Relaxed surfaces of BaAu2Ge2 (I4/mmm)

Miller indices refer to the conventional cell with roughly a = 4.6 Å, c = 10.6 Å. A slab's termination, or an adsorbate's site, needn't be the most stable one. Unless it was free, the lattice is the bulk crystal's, which may come from another functional.

A (103) slab (12 Au, 6 Ba and 12 Ge atoms), relaxed in r2SCAN:
30
Lattice="4.6641 0 0 -2.332 8.7488 0 0 0 31.2028" pbc="T T F"
Au 2.335 1.916 8.307
Au 0.003 0.253 8.43
Ge 0.003 7.943 8.381
Ba 2.335 5.437 8.546
Ge 0.003 2.896 8.732
Au 0.008 6.747 10.67
Ge -0.004 4.027 11.052
Ba 2.333 1.357 11.424
Ge 2.339 7.396 11.762
Au 2.326 4.807 12.046
Au 0.006 2.815 13.579
Ge -0.003 0.172 13.834
Ba 0.001 6.29 14.208
Ge 2.337 3.696 14.523
Au 2.327 0.996 14.87
Au 2.337 7.891 16.333
Ge 2.328 5.191 16.68
Ba -0.001 2.597 16.995
Ge 0.003 8.715 17.369
Au -0.006 6.072 17.624
Au 2.338 4.08 19.157
Ge 2.325 1.491 19.44
Ba 2.331 7.53 19.779
Ge 0.004 4.861 20.151
Au -0.008 2.14 20.533
Ge -0.003 5.991 22.471
Ba 2.329 3.45 22.657
Ge -0.003 0.945 22.822
Au -0.003 8.634 22.772
Au 2.329 6.971 22.896

A (112) slab (12 Au, 6 Ba and 12 Ge atoms), relaxed in r2SCAN:
30
Lattice="6.2026 0 0 0 6.596 0 0 0 31.1668" pbc="T T F"
Ge 3.292 0 7.78
Ba 4.452 3.298 8.367
Au 1.475 1.415 8.92
Au 1.475 5.181 8.92
Ge 5.341 0 9.327
Ge 1.693 3.298 10.621
Au 5.753 1.773 11.198
Au 5.753 4.823 11.198
Ba 2.754 0 11.566
Ge 3.842 3.298 12.137
Ge 5.991 0 13.354
Ba 0.92 3.298 14.095
Au 4.077 1.546 14.334
Au 4.077 5.05 14.334
Ge 1.926 0 14.914
Ge 4.407 3.298 16.252
Au 2.256 1.752 16.832
Au 2.256 4.844 16.832
Ba 5.413 0 17.072
Ge 0.341 3.298 17.812
Ge 2.491 0 19.03
Ba 3.579 3.298 19.6
Au 0.58 1.525 19.969
Au 0.58 5.071 19.969
Ge 4.64 0 20.546
Ge 0.991 3.298 21.84
Au 4.858 1.883 22.246
Au 4.858 4.713 22.246
Ba 1.88 0 22.8
Ge 3.041 3.298 23.387

A (101) slab (16 Au, 8 Ba and 16 Ge atoms), relaxed in r2SCAN:
40
Lattice="4.6641 0 0 0 11.495 0 0 0 32.8516" pbc="T T F"
Ba 0 0.341 7.982
Ge 2.332 9.634 8.964
Au 0 8.499 9.13
Au 2.332 2.518 9.208
Ge 0 3.62 9.371
Au 2.332 7.081 9.995
Ge 0 6.017 10.443
Ge 2.332 0.228 10.631
Au 0 1.533 11.116
Ba 2.332 4.033 12.14
Ba 0 9.552 12.112
Au 0 6.373 13.077
Au 2.332 0.485 13.291
Ge 0 1.784 13.747
Ge 2.332 7.42 13.84
Ge 0 4.171 14.785
Ge 2.332 9.813 14.871
Au 0 11.045 15.255
Au 2.332 5.348 15.438
Ba 2.332 1.949 16.404
Ba 0 7.724 16.447
Au 0 4.325 17.413
Au 2.332 10.123 17.597
Ge 0 11.354 17.981
Ge 2.332 5.502 18.067
Ge 0 2.253 19.012
Ge 2.332 7.889 19.105
Au 0 9.188 19.56
Au 2.332 3.3 19.775
Ba 2.332 0.121 20.74
Ba 0 5.64 20.712
Au 2.332 8.14 21.736
Ge 0 9.445 22.221
Ge 2.332 3.656 22.409
Au 0 2.592 22.857
Ge 2.332 6.053 23.48
Au 0 7.155 23.643
Au 2.332 1.173 23.721
Ge 0 0.039 23.887
Ba 2.332 9.331 24.87

A (104) slab (20 Au, 10 Ba and 20 Ge atoms), relaxed in r2SCAN with the first 15 atoms held:
50
Lattice="4.6641 0 0 0 21.4112 0 0 0 27.2431" pbc="T T F"
Au 2.332 7.93 12.477
Ge 2.332 10.605 12.474
Ba 0 13.283 12.477
Ge 2.332 15.962 12.481
Au 2.332 18.636 12.477
Ba 2.332 0.546 13.622
Ge 0 3.224 13.625
Au 0 5.898 13.622
Au 0 16.604 13.622
Ge 0 19.278 13.618
Au 2.332 3.866 14.766
Ge 2.332 6.541 14.762
Ba 0 9.219 14.766
Ge 2.332 11.898 14.769
Au 2.332 14.572 14.766
Ge 2.332 2.807 8.03
Ba 0 0.418 8.141
Au 0 3.866 8.185
Au 2.332 5.52 8.299
Ge 0 6.448 8.883
Ba 2.332 8.974 9.058
Ge 0 11.473 9.157
Au 2.332 12.507 9.338
Au 0 14.151 9.447
Ge 2.332 15.083 10.029
Ba 0 17.532 10.175
Ge 2.332 20.118 10.229
Au 2.332 1.442 10.254
Ba 2.332 4.665 11.325
Ge 0 7.338 11.311
Au 0 10.077 11.321
Au 0 20.771 11.322
Ge 0 1.998 11.45
Ba 2.332 17.783 15.806
Au 0 12.422 15.927
Ge 0 15.136 15.941
Ge 0 20.242 16.269
Au 0 1.424 16.666
Ge 2.332 2.442 16.9
Au 2.332 21.194 16.926
Ba 0 4.901 17.056
Ge 2.332 7.404 17.206
Au 0 8.324 17.784
Au 2.332 9.975 17.896
Ge 0 11.005 18.087
Ba 2.332 13.493 18.192
Ge 0 16.035 18.379
Au 0 18.643 18.512
Au 2.332 16.962 18.893
Ge 2.332 19.651 18.988
